Relaxed structures from a DFT study of interstitial H at the Si core of the basal 30° Shockley partial in SiC (P63mc)

They can include metastable forms and reference structures, such as a clean host or a free molecule. Learned potentials proposed many of the starting structures, and made any amorphous part.

The defect in the perfect supercell (C448HSi448, charge +3), relaxed in r2SCAN:
897
Lattice="18.6574 -20.1532 -1.5388 18.6574 20.1532 1.5388 0 0 12.3107" pbc="T T T"
Si 17.769 -17.636 0.002
C 17.768 -15.743 0
Si 15.991 -15.117 0
Si 21.321 -15.117 0
C 15.991 -13.23 0.001
C 21.321 -13.229 0.001
Si 14.214 -12.597 0
Si 19.544 -12.597 0
Si 24.874 -12.597 0.001
C 14.215 -10.703 0.001
C 19.544 -10.703 0.002
C 24.874 -10.703 0.002
Si 10.663 -10.078 0.002
Si 15.992 -10.078 0.002
Si 21.321 -10.078 0.003
Si 26.65 -10.079 0.003
C 10.663 -8.19 0.001
C 15.992 -8.19 0.001
C 21.32 -8.19 0.001
C 26.649 -8.19 0.002
Si 7.113 -7.558 0.002
Si 12.44 -7.558 0.002
Si 17.769 -7.558 0.002
Si 23.097 -7.558 0.002
Si 28.424 -7.559 0.003
C 7.112 -5.664 0
C 12.44 -5.664 0.001
C 17.768 -5.664 0.001
C 23.097 -5.664 0.002
C 28.425 -5.664 0.002
Si 5.34 -5.039 0
Si 10.664 -5.039 0
Si 15.992 -5.039 0
Si 21.32 -5.039 0
Si 26.647 -5.039 0.001
Si 31.959 -5.038 0.006
C 5.335 -3.152 0.001
C 10.664 -3.151 0.001
C 15.992 -3.151 0.001
C 21.321 -3.151 0.002
C 26.649 -3.151 0.002
C 31.979 -3.153 0.002
Si 3.562 -2.518 0.002
Si 8.887 -2.519 0
Si 14.215 -2.519 0
Si 19.544 -2.518 0.001
Si 24.872 -2.519 0.001
Si 30.198 -2.518 0.002
C 3.556 -0.627 0.001
C 8.886 -0.625 0.001
C 14.215 -0.624 0.001
C 19.544 -0.624 0.002
C 24.874 -0.625 0.002
C 30.205 -0.626 0.002
C 35.538 -0.633 0
Si 0.002 -0.002 0.001
Si 5.335 0 0.002
Si 10.663 0 0.002
Si 15.993 0.001 0.003
Si 21.322 0.001 0.003
Si 26.651 -0.001 0.003
Si 31.98 -0.001 0.003
C 18.657 -18.268 1.539
Si 20.435 -17.635 1.541
C 15.103 -15.743 1.539
C 20.433 -15.742 1.539
Si 18.656 -15.117 1.539
C 13.327 -13.229 1.54
C 18.656 -13.23 1.54
C 23.986 -13.229 1.54
Si 16.879 -12.597 1.539
Si 22.209 -12.597 1.539
C 11.55 -10.703 1.54
C 16.88 -10.704 1.54
C 22.209 -10.703 1.54
Si 13.328 -10.078 1.541
Si 18.657 -10.078 1.541
Si 23.985 -10.078 1.542
C 7.998 -8.19 1.54
C 13.328 -8.19 1.54
C 18.656 -8.19 1.54
C 23.985 -8.19 1.54
C 29.314 -8.19 1.541
Si 9.776 -7.558 1.54
Si 15.105 -7.558 1.541
Si 20.433 -7.558 1.541
Si 25.761 -7.558 1.541
C 9.776 -5.664 1.539
C 15.104 -5.664 1.54
C 20.432 -5.664 1.54
C 25.761 -5.664 1.541
C 31.088 -5.666 1.542
Si 8.001 -5.039 1.539
Si 13.328 -5.039 1.539
Si 18.655 -5.039 1.539
Si 23.983 -5.039 1.54
Si 29.308 -5.039 1.541
C 7.999 -3.151 1.54
C 13.328 -3.151 1.54
C 18.656 -3.15 1.54
C 23.985 -3.151 1.541
C 29.314 -3.152 1.541
Si 6.224 -2.519 1.539
Si 11.551 -2.519 1.539
Si 16.879 -2.518 1.539
Si 22.208 -2.519 1.54
Si 27.536 -2.519 1.54
Si 32.865 -2.519 1.542
C 0.89 -0.627 1.54
C 6.221 -0.626 1.54
C 11.551 -0.625 1.54
C 16.88 -0.624 1.54
C 22.209 -0.624 1.541
C 27.539 -0.626 1.541
C 32.871 -0.628 1.54
Si 2.669 0 1.541
Si 7.999 0 1.541
Si 13.328 0 1.541
Si 18.657 0.001 1.542
Si 23.986 0 1.542
Si 29.315 -0.001 1.542
Si 34.647 -0.002 1.542
C 2.665 1.886 1.54
C 7.996 1.887 1.54
C 13.327 1.889 1.54
C 18.656 1.889 1.54
C 23.986 1.888 1.54
C 29.317 1.886 1.54
C 34.649 1.883 1.539
Si 4.443 2.519 1.54
Si 9.774 2.519 1.541
Si 15.104 2.52 1.541
Si 20.434 2.521 1.542
Si 25.764 2.519 1.541
Si 31.094 2.518 1.541
C 4.441 4.412 1.54
C 9.772 4.413 1.54
C 15.103 4.415 1.54
C 20.433 4.415 1.54
C 25.764 4.413 1.54
C 31.095 4.411 1.54
Si 7.994 5.037 1.539
Si 13.325 5.038 1.539
Si 18.656 5.039 1.54
Si 23.987 5.038 1.539
Si 29.317 5.037 1.539
C 7.994 6.925 1.541
C 13.325 6.927 1.541
C 18.657 6.93 1.541
C 23.988 6.926 1.54
C 29.319 6.924 1.54
Si 11.546 7.556 1.54
Si 16.879 7.557 1.541
Si 22.212 7.557 1.54
Si 27.542 7.557 1.539
C 11.546 9.451 1.541
C 16.88 9.457 1.541
C 22.212 9.452 1.541
C 27.543 9.451 1.54
Si 13.321 10.072 1.543
Si 18.657 10.073 1.542
Si 23.992 10.075 1.541
C 13.319 11.962 1.541
C 18.657 11.979 1.544
C 23.991 11.964 1.54
Si 15.089 12.585 1.55
Si 20.45 12.584 1.544
C 15.09 14.481 1.545
C 20.469 14.479 1.545
C 18.663 16.986 1.544
Si 18.743 15.103 1.638
Si 16.873 17.634 1.551
Si 17.769 -17.635 3.079
C 17.768 -15.742 3.078
Si 15.991 -15.117 3.078
Si 21.321 -15.116 3.078
C 15.991 -13.23 3.079
C 21.321 -13.229 3.079
Si 14.214 -12.597 3.078
Si 19.544 -12.597 3.078
Si 24.874 -12.597 3.078
C 14.215 -10.703 3.079
C 19.544 -10.703 3.079
C 24.874 -10.703 3.08
Si 10.663 -10.078 3.08
Si 15.992 -10.078 3.08
Si 21.321 -10.078 3.08
Si 26.65 -10.078 3.081
C 10.663 -8.19 3.079
C 15.992 -8.19 3.079
C 21.32 -8.19 3.079
C 26.649 -8.19 3.079
Si 7.112 -7.559 3.08
Si 12.44 -7.558 3.079
Si 17.769 -7.558 3.08
Si 23.097 -7.558 3.08
Si 28.425 -7.559 3.08
C 7.113 -5.664 3.079
C 12.44 -5.664 3.078
C 17.768 -5.664 3.079
C 23.096 -5.664 3.079
C 28.425 -5.665 3.079
Si 5.341 -5.039 3.081
Si 10.664 -5.039 3.077
Si 15.992 -5.039 3.078
Si 21.319 -5.039 3.078
Si 26.647 -5.039 3.079
Si 31.978 -5.039 3.079
C 5.335 -3.151 3.079
C 10.664 -3.151 3.078
C 15.992 -3.151 3.079
C 21.32 -3.151 3.079
C 26.649 -3.151 3.08
C 31.981 -3.152 3.079
Si 3.561 -2.517 3.081
Si 8.887 -2.519 3.078
Si 14.215 -2.519 3.078
Si 19.544 -2.518 3.078
Si 24.872 -2.519 3.079
Si 30.201 -2.519 3.079
C 3.556 -0.625 3.079
C 8.886 -0.625 3.079
C 14.215 -0.624 3.079
C 19.544 -0.624 3.08
C 24.874 -0.625 3.08
C 30.205 -0.626 3.079
C 35.538 -0.627 3.079
Si 0 0 3.08
Si 5.334 0 3.079
Si 10.663 0 3.08
Si 15.993 0.001 3.08
Si 21.322 0 3.081
Si 26.651 -0.001 3.081
Si 31.981 -0.001 3.08
C 5.331 1.887 3.078
C 10.662 1.888 3.079
C 15.992 1.889 3.079
C 21.321 1.889 3.079
C 26.652 1.887 3.079
C 31.983 1.885 3.079
Si 7.109 2.519 3.079
Si 12.439 2.52 3.08
Si 17.769 2.521 3.08
Si 23.099 2.52 3.08
Si 28.429 2.519 3.08
Si 33.76 2.517 3.079
C 7.107 4.412 3.079
C 12.438 4.414 3.079
C 17.768 4.416 3.079
C 23.099 4.414 3.079
C 28.429 4.412 3.079
Si 5.329 5.037 3.078
Si 10.66 5.037 3.078
Si 15.991 5.038 3.079
Si 21.322 5.038 3.079
Si 26.652 5.037 3.078
Si 31.983 5.036 3.078
C 10.66 6.926 3.08
C 15.991 6.928 3.08
C 21.322 6.928 3.08
C 26.654 6.925 3.079
Si 8.882 7.556 3.079
Si 14.213 7.556 3.079
Si 19.546 7.558 3.079
Si 24.877 7.557 3.079
Si 30.207 7.556 3.078
C 8.881 9.451 3.08
C 14.213 9.452 3.08
C 19.546 9.457 3.08
C 24.878 9.451 3.079
Si 10.657 10.074 3.081
Si 15.989 10.072 3.083
Si 21.327 10.072 3.082
Si 26.656 10.075 3.08
C 15.989 11.964 3.081
C 21.326 11.962 3.082
Si 12.43 12.592 3.082
Si 17.766 12.586 3.093
Si 23.108 12.593 3.081
C 17.769 14.482 3.087
C 23.112 14.488 3.081
Si 15.988 15.118 3.082
Si 21.348 15.115 3.093
C 15.989 16.999 3.081
C 21.328 17.001 3.08
Si 19.554 17.639 3.088
C 18.657 -18.267 4.617
Si 20.435 -17.635 4.618
C 15.103 -15.743 4.617
C 20.433 -15.742 4.617
Si 18.656 -15.117 4.616
C 13.327 -13.229 4.618
C 18.656 -13.23 4.618
C 23.986 -13.229 4.618
Si 16.879 -12.597 4.617
Si 22.209 -12.597 4.617
C 11.551 -10.703 4.618
C 16.88 -10.704 4.618
C 22.209 -10.703 4.618
Si 13.328 -10.078 4.619
Si 18.657 -10.078 4.619
Si 23.985 -10.078 4.619
C 7.998 -8.19 4.618
C 13.328 -8.19 4.617
C 18.656 -8.19 4.618
C 23.985 -8.19 4.618
C 29.315 -8.19 4.618
Si 9.776 -7.558 4.618
Si 15.105 -7.558 4.618
Si 20.433 -7.558 4.619
Si 25.761 -7.558 4.619
C 9.777 -5.664 4.617
C 15.104 -5.664 4.617
C 20.432 -5.664 4.618
C 25.76 -5.664 4.618
C 31.092 -5.665 4.616
Si 8.002 -5.039 4.617
Si 13.328 -5.039 4.616
Si 18.655 -5.039 4.617
Si 23.983 -5.039 4.617
Si 29.312 -5.039 4.617
C 7.999 -3.151 4.617
C 13.328 -3.151 4.618
C 18.656 -3.15 4.618
C 23.985 -3.151 4.618
C 29.315 -3.152 4.618
Si 6.224 -2.518 4.617
Si 11.551 -2.519 4.617
Si 16.879 -2.518 4.617
Si 22.208 -2.519 4.617
Si 27.537 -2.519 4.617
Si 32.868 -2.519 4.617
C 0.89 -0.626 4.617
C 6.221 -0.625 4.617
C 11.551 -0.625 4.618
C 16.88 -0.624 4.618
C 22.209 -0.624 4.619
C 27.539 -0.626 4.619
C 32.871 -0.627 4.618
Si 2.668 0 4.618
Si 7.999 0 4.618
Si 13.328 0 4.619
Si 18.657 0.001 4.619
Si 23.986 0 4.619
Si 29.316 -0.001 4.619
Si 34.648 -0.001 4.618
C 2.666 1.887 4.617
C 7.997 1.887 4.617
C 13.327 1.888 4.618
C 18.656 1.889 4.618
C 23.986 1.888 4.618
C 29.317 1.886 4.618
C 34.649 1.885 4.617
Si 4.443 2.519 4.618
Si 9.773 2.519 4.619
Si 15.104 2.52 4.619
Si 20.434 2.52 4.619
Si 25.764 2.519 4.619
Si 31.094 2.518 4.618
C 4.441 4.412 4.617
C 9.772 4.413 4.618
C 15.103 4.415 4.618
C 20.433 4.415 4.618
C 25.764 4.413 4.618
C 31.095 4.411 4.617
Si 7.995 5.037 4.617
Si 13.325 5.038 4.617
Si 18.657 5.039 4.617
Si 23.987 5.038 4.617
Si 29.317 5.037 4.617
C 7.994 6.925 4.618
C 13.325 6.926 4.619
C 18.657 6.929 4.619
C 23.988 6.926 4.618
C 29.319 6.924 4.618
Si 11.547 7.557 4.618
Si 16.879 7.556 4.619
Si 22.212 7.556 4.618
Si 27.542 7.557 4.617
C 11.547 9.451 4.619
C 16.88 9.453 4.619
C 22.212 9.451 4.62
C 27.543 9.45 4.618
Si 13.323 10.074 4.62
Si 18.658 10.072 4.622
Si 23.992 10.074 4.619
C 13.323 11.964 4.618
C 18.659 11.963 4.622
C 23.991 11.963 4.619
Si 15.098 12.593 4.621
Si 20.438 12.593 4.621
C 15.102 14.489 4.613
C 20.438 14.489 4.618
Si 18.664 15.116 4.631
C 18.658 17.001 4.619
Si 16.88 17.635 4.621
Si 17.769 -17.636 6.157
C 17.768 -15.743 6.156
Si 15.991 -15.117 6.155
Si 21.321 -15.117 6.155
C 15.991 -13.23 6.157
C 21.321 -13.229 6.157
Si 14.214 -12.597 6.156
Si 19.544 -12.597 6.156
Si 24.874 -12.597 6.156
C 14.215 -10.703 6.157
C 19.544 -10.703 6.157
C 24.874 -10.703 6.157
Si 10.663 -10.078 6.157
Si 15.992 -10.078 6.158
Si 21.321 -10.078 6.158
Si 26.65 -10.079 6.158
C 10.663 -8.19 6.156
C 15.992 -8.19 6.156
C 21.32 -8.19 6.157
C 26.649 -8.19 6.157
Si 7.112 -7.558 6.157
Si 12.441 -7.558 6.157
Si 17.769 -7.558 6.158
Si 23.097 -7.558 6.158
Si 28.424 -7.559 6.157
C 7.112 -5.664 6.155
C 12.441 -5.664 6.156
C 17.768 -5.664 6.156
C 23.096 -5.664 6.157
C 28.424 -5.665 6.155
Si 5.339 -5.039 6.154
Si 10.664 -5.039 6.155
Si 15.992 -5.039 6.155
Si 21.319 -5.039 6.156
Si 26.646 -5.039 6.155
Si 31.976 -5.039 6.152
C 5.334 -3.151 6.156
C 10.664 -3.151 6.156
C 15.992 -3.151 6.157
C 21.32 -3.151 6.157
C 26.649 -3.151 6.157
C 31.98 -3.152 6.155
Si 3.56 -2.517 6.154
Si 8.887 -2.519 6.155
Si 14.215 -2.519 6.155
Si 19.544 -2.518 6.156
Si 24.872 -2.519 6.156
Si 30.201 -2.519 6.155
C 3.556 -0.625 6.156
C 8.886 -0.625 6.156
C 14.215 -0.624 6.157
C 19.544 -0.624 6.157
C 24.874 -0.625 6.157
C 30.205 -0.626 6.157
C 35.538 -0.627 6.156
Si 0 0 6.156
Si 5.334 0 6.157
Si 10.663 0 6.157
Si 15.993 0.001 6.158
Si 21.322 0 6.158
Si 26.651 -0.001 6.158
Si 31.981 -0.001 6.157
C 5.331 1.887 6.156
C 10.662 1.888 6.156
C 15.992 1.889 6.157
C 21.321 1.889 6.157
C 26.651 1.887 6.157
C 31.983 1.886 6.157
Si 7.109 2.519 6.157
Si 12.438 2.52 6.158
Si 17.769 2.521 6.158
Si 23.099 2.52 6.158
Si 28.429 2.519 6.157
Si 33.76 2.517 6.157
C 7.107 4.413 6.156
C 12.438 4.414 6.157
C 17.769 4.416 6.157
C 23.099 4.414 6.157
C 28.429 4.412 6.157
Si 5.329 5.037 6.155
Si 10.66 5.037 6.156
Si 15.991 5.038 6.156
Si 21.322 5.038 6.156
Si 26.652 5.037 6.156
Si 31.983 5.036 6.155
C 10.66 6.926 6.157
C 15.991 6.927 6.158
C 21.323 6.927 6.158
C 26.654 6.925 6.157
Si 8.882 7.557 6.156
Si 14.213 7.557 6.157
Si 19.546 7.557 6.157
Si 24.877 7.557 6.156
Si 30.207 7.556 6.156
C 8.882 9.451 6.157
C 14.213 9.452 6.157
C 19.547 9.452 6.159
C 24.878 9.451 6.157
Si 10.658 10.075 6.158
Si 15.989 10.074 6.158
Si 21.325 10.074 6.159
Si 26.656 10.075 6.158
C 15.99 11.964 6.157
C 21.324 11.964 6.158
Si 12.432 12.594 6.157
Si 17.767 12.592 6.16
Si 23.104 12.595 6.157
C 17.767 14.488 6.154
C 23.104 14.489 6.156
Si 15.988 15.115 6.153
Si 21.331 15.115 6.157
C 15.99 17.001 6.155
C 21.325 17.002 6.156
Si 19.55 17.637 6.157
C 18.657 -18.27 7.695
Si 20.435 -17.636 7.696
C 15.103 -15.743 7.695
C 20.433 -15.743 7.695
Si 18.656 -15.117 7.694
C 13.327 -13.229 7.695
C 18.656 -13.23 7.695
C 23.986 -13.229 7.696
Si 16.879 -12.597 7.694
Si 22.209 -12.597 7.695
C 11.551 -10.703 7.695
C 16.88 -10.704 7.696
C 22.209 -10.703 7.696
Si 13.328 -10.078 7.696
Si 18.657 -10.078 7.697
Si 23.985 -10.078 7.697
C 7.998 -8.19 7.695
C 13.328 -8.19 7.695
C 18.656 -8.19 7.695
C 23.985 -8.19 7.696
C 29.314 -8.191 7.696
Si 9.776 -7.558 7.696
Si 15.105 -7.558 7.696
Si 20.433 -7.558 7.697
Si 25.761 -7.558 7.697
C 9.776 -5.664 7.694
C 15.104 -5.664 7.695
C 20.433 -5.664 7.695
C 25.761 -5.664 7.695
C 31.084 -5.666 7.688
Si 8.001 -5.039 7.693
Si 13.328 -5.039 7.694
Si 18.655 -5.039 7.694
Si 23.983 -5.039 7.695
Si 29.306 -5.039 7.692
C 7.999 -3.151 7.695
C 13.328 -3.151 7.695
C 18.656 -3.15 7.696
C 23.985 -3.151 7.696
C 29.314 -3.152 7.695
Si 6.224 -2.519 7.693
Si 11.551 -2.519 7.694
Si 16.879 -2.518 7.695
Si 22.208 -2.519 7.695
Si 27.536 -2.519 7.695
Si 32.865 -2.518 7.692
C 0.89 -0.626 7.695
C 6.221 -0.625 7.695
C 11.551 -0.625 7.695
C 16.88 -0.624 7.696
C 22.209 -0.624 7.696
C 27.539 -0.625 7.696
C 32.871 -0.627 7.695
Si 2.669 0 7.695
Si 7.999 0 7.696
Si 13.328 0 7.697
Si 18.657 0.001 7.697
Si 23.986 0 7.697
Si 29.315 -0.001 7.696
Si 34.647 -0.002 7.694
C 2.665 1.886 7.695
C 7.996 1.887 7.695
C 13.327 1.889 7.696
C 18.656 1.889 7.696
C 23.986 1.888 7.696
C 29.317 1.886 7.696
C 34.649 1.884 7.696
Si 4.443 2.519 7.696
Si 9.774 2.519 7.696
Si 15.104 2.52 7.697
Si 20.434 2.521 7.697
Si 25.764 2.519 7.697
Si 31.094 2.518 7.696
C 4.441 4.412 7.695
C 9.772 4.413 7.695
C 15.103 4.415 7.696
C 20.433 4.415 7.696
C 25.764 4.413 7.696
C 31.095 4.411 7.695
Si 7.995 5.037 7.694
Si 13.325 5.038 7.695
Si 18.657 5.039 7.696
Si 23.987 5.038 7.695
Si 29.317 5.037 7.694
C 7.994 6.925 7.696
C 13.325 6.927 7.696
C 18.657 6.93 7.698
C 23.988 6.926 7.696
C 29.319 6.924 7.696
Si 11.547 7.556 7.695
Si 16.879 7.557 7.696
Si 22.212 7.557 7.696
Si 27.542 7.557 7.695
C 11.547 9.451 7.696
C 16.88 9.453 7.696
C 22.212 9.452 7.697
C 27.543 9.45 7.696
Si 13.323 10.074 7.696
Si 18.657 10.075 7.697
Si 23.991 10.075 7.697
C 13.323 11.963 7.695
C 18.657 11.964 7.698
C 23.99 11.963 7.696
Si 15.097 12.593 7.692
Si 20.437 12.594 7.696
C 15.099 14.488 7.69
C 20.436 14.49 7.694
Si 18.662 15.116 7.682
C 18.658 17.002 7.694
Si 16.88 17.636 7.691
Si 17.769 -17.636 9.234
C 17.768 -15.744 9.234
Si 15.991 -15.117 9.233
Si 21.321 -15.117 9.233
C 15.991 -13.23 9.234
C 21.321 -13.229 9.234
Si 14.214 -12.597 9.233
Si 19.544 -12.597 9.233
Si 24.874 -12.597 9.234
C 14.215 -10.703 9.234
C 19.544 -10.704 9.235
C 24.874 -10.703 9.235
Si 10.663 -10.078 9.235
Si 15.992 -10.078 9.235
Si 21.321 -10.078 9.236
Si 26.65 -10.079 9.236
C 10.663 -8.19 9.234
C 15.992 -8.19 9.234
C 21.32 -8.19 9.234
C 26.649 -8.19 9.235
Si 7.113 -7.558 9.234
Si 12.44 -7.558 9.235
Si 17.769 -7.558 9.235
Si 23.097 -7.558 9.236
Si 28.424 -7.559 9.235
C 7.112 -5.664 9.233
C 12.44 -5.664 9.234
C 17.768 -5.664 9.234
C 23.097 -5.664 9.235
C 28.425 -5.665 9.233
Si 5.34 -5.039 9.231
Si 10.664 -5.039 9.232
Si 15.992 -5.039 9.233
Si 21.32 -5.039 9.233
Si 26.646 -5.039 9.234
Si 31.953 -5.038 9.222
C 5.335 -3.151 9.233
C 10.664 -3.151 9.234
C 15.992 -3.151 9.234
C 21.321 -3.151 9.235
C 26.649 -3.151 9.235
C 31.978 -3.153 9.232
Si 3.561 -2.518 9.231
Si 8.887 -2.519 9.233
Si 14.215 -2.519 9.233
Si 19.544 -2.518 9.234
Si 24.872 -2.519 9.234
Si 30.198 -2.518 9.233
C 3.556 -0.626 9.234
C 8.886 -0.625 9.234
C 14.215 -0.624 9.235
C 19.544 -0.624 9.235
C 24.874 -0.625 9.235
C 30.205 -0.626 9.235
C 35.537 -0.632 9.235
Si 0.001 -0.003 9.234
Si 5.334 0 9.234
Si 10.663 0 9.235
Si 15.993 0.001 9.236
Si 21.322 0.001 9.236
Si 26.651 -0.001 9.236
Si 31.98 -0.001 9.233
C 5.331 1.887 9.234
C 10.662 1.888 9.234
C 15.992 1.889 9.235
C 21.321 1.889 9.235
C 26.651 1.887 9.235
C 31.983 1.885 9.234
Si 7.108 2.519 9.235
Si 12.438 2.52 9.235
Si 17.769 2.521 9.236
Si 23.099 2.52 9.236
Si 28.429 2.519 9.235
Si 33.76 2.517 9.235
C 7.106 4.412 9.234
C 12.438 4.414 9.235
C 17.768 4.416 9.235
C 23.098 4.415 9.235
C 28.429 4.412 9.234
Si 5.329 5.037 9.233
Si 10.66 5.037 9.233
Si 15.991 5.039 9.234
Si 21.321 5.039 9.234
Si 26.652 5.037 9.233
Si 31.983 5.036 9.233
C 10.66 6.926 9.235
C 15.991 6.929 9.236
C 21.321 6.929 9.235
C 26.654 6.925 9.235
Si 8.882 7.556 9.234
Si 14.213 7.557 9.234
Si 19.545 7.561 9.237
Si 24.877 7.557 9.234
Si 30.207 7.556 9.233
C 8.881 9.45 9.235
C 14.213 9.452 9.235
C 19.544 9.462 9.24
C 24.878 9.451 9.235
Si 10.657 10.074 9.235
Si 15.989 10.073 9.233
Si 21.326 10.076 9.236
Si 26.656 10.075 9.235
C 15.989 11.964 9.232
C 21.323 11.965 9.236
Si 12.43 12.592 9.232
Si 17.764 12.595 9.229
Si 23.105 12.595 9.234
C 17.765 14.488 9.219
C 23.108 14.489 9.231
Si 15.987 15.118 9.217
Si 21.339 15.116 9.223
C 15.988 17 9.23
C 21.326 17.002 9.232
Si 19.552 17.639 9.226
C 15.079 14.478 10.746
Si 18.702 15.117 10.701
C 18.657 -18.27 10.772
Si 20.435 -17.636 10.773
C 15.103 -15.743 10.772
C 20.433 -15.743 10.772
Si 18.656 -15.117 10.772
C 13.327 -13.229 10.773
C 18.656 -13.23 10.773
C 23.986 -13.229 10.773
Si 16.879 -12.597 10.772
Si 22.209 -12.597 10.772
C 11.551 -10.703 10.773
C 16.88 -10.704 10.773
C 22.209 -10.703 10.773
Si 13.328 -10.078 10.774
Si 18.657 -10.078 10.774
Si 23.985 -10.078 10.775
C 7.998 -8.19 10.772
C 13.328 -8.19 10.773
C 18.656 -8.19 10.773
C 23.985 -8.19 10.774
C 29.314 -8.19 10.773
Si 9.776 -7.558 10.773
Si 15.105 -7.558 10.774
Si 20.433 -7.558 10.774
Si 25.761 -7.558 10.774
C 9.776 -5.664 10.772
C 15.104 -5.664 10.773
C 20.433 -5.664 10.773
C 25.761 -5.664 10.773
C 31.088 -5.665 10.771
Si 8.001 -5.039 10.771
Si 13.328 -5.039 10.772
Si 18.655 -5.039 10.772
Si 23.983 -5.039 10.773
Si 29.307 -5.039 10.772
C 7.999 -3.151 10.772
C 13.328 -3.151 10.773
C 18.656 -3.15 10.774
C 23.985 -3.151 10.774
C 29.314 -3.152 10.773
Si 6.224 -2.519 10.772
Si 11.551 -2.519 10.772
Si 16.879 -2.518 10.772
Si 22.208 -2.519 10.773
Si 27.535 -2.519 10.773
Si 32.855 -2.514 10.772
C 0.889 -0.632 10.773
C 6.221 -0.626 10.773
C 11.551 -0.625 10.773
C 16.88 -0.624 10.774
C 22.209 -0.624 10.774
C 27.539 -0.626 10.774
C 32.871 -0.627 10.773
Si 2.669 -0.001 10.773
Si 7.999 0 10.774
Si 13.328 0 10.774
Si 18.657 0.001 10.775
Si 23.986 0 10.775
Si 29.315 0 10.774
Si 34.648 -0.002 10.773
C 2.665 1.885 10.773
C 7.996 1.887 10.773
C 13.327 1.889 10.773
C 18.656 1.889 10.774
C 23.986 1.888 10.774
C 29.317 1.886 10.773
C 34.649 1.883 10.773
Si 4.443 2.518 10.773
Si 9.773 2.519 10.774
Si 15.104 2.52 10.774
Si 20.434 2.521 10.774
Si 25.764 2.519 10.774
Si 31.094 2.518 10.774
C 4.441 4.411 10.773
C 9.772 4.413 10.773
C 15.103 4.415 10.774
C 20.433 4.416 10.774
C 25.764 4.413 10.773
C 31.095 4.411 10.773
Si 7.994 5.037 10.772
Si 13.325 5.038 10.773
Si 18.656 5.039 10.773
Si 23.987 5.038 10.772
Si 29.317 5.037 10.772
C 7.994 6.925 10.774
C 13.325 6.928 10.774
C 18.656 6.93 10.775
C 23.988 6.926 10.774
C 29.319 6.924 10.773
Si 11.546 7.556 10.773
Si 16.879 7.558 10.774
Si 22.212 7.557 10.773
Si 27.542 7.557 10.772
C 11.546 9.45 10.774
C 16.879 9.458 10.775
C 22.212 9.453 10.774
C 27.543 9.451 10.773
Si 13.321 10.071 10.773
Si 18.654 10.081 10.78
Si 23.992 10.075 10.774
C 13.32 11.961 10.773
C 18.649 11.994 10.787
C 23.991 11.964 10.773
Si 15.09 12.582 10.763
Si 20.444 12.595 10.774
C 20.452 14.488 10.767
C 18.659 16.996 10.77
Si 16.876 17.633 10.761
C 5.331 1.886 12.311
C 10.662 1.888 12.312
C 15.992 1.889 12.312
C 21.321 1.889 12.312
C 26.651 1.887 12.312
C 31.983 1.885 12.312
Si 7.109 2.519 12.312
Si 12.438 2.52 12.313
Si 17.769 2.521 12.313
Si 23.099 2.52 12.313
Si 28.429 2.519 12.313
Si 33.76 2.517 12.312
C 7.106 4.412 12.312
C 12.437 4.414 12.312
C 17.768 4.416 12.312
C 23.098 4.414 12.312
C 28.429 4.412 12.312
Si 5.329 5.037 12.311
Si 10.659 5.037 12.311
Si 15.991 5.039 12.312
Si 21.322 5.039 12.311
Si 26.652 5.037 12.311
Si 31.983 5.036 12.311
C 10.659 6.925 12.313
C 15.991 6.929 12.313
C 21.322 6.929 12.313
C 26.654 6.925 12.312
Si 8.882 7.556 12.312
Si 14.213 7.557 12.312
Si 19.546 7.558 12.312
Si 24.877 7.557 12.311
Si 30.207 7.556 12.311
C 8.881 9.451 12.313
C 14.214 9.456 12.313
C 19.546 9.458 12.314
C 24.878 9.451 12.312
Si 10.656 10.074 12.313
Si 15.989 10.072 12.314
Si 21.328 10.073 12.313
Si 26.657 10.075 12.313
C 15.986 11.978 12.315
C 21.326 11.964 12.312
Si 12.429 12.592 12.312
Si 17.755 12.568 12.332
Si 23.108 12.594 12.312
C 17.787 14.535 12.289
C 23.107 14.489 12.31
Si 15.851 15.103 12.29
Si 21.342 15.118 12.306
C 15.983 16.985 12.309
C 21.329 17.001 12.311
Si 19.559 17.633 12.309
H 17.607 15.603 12.54
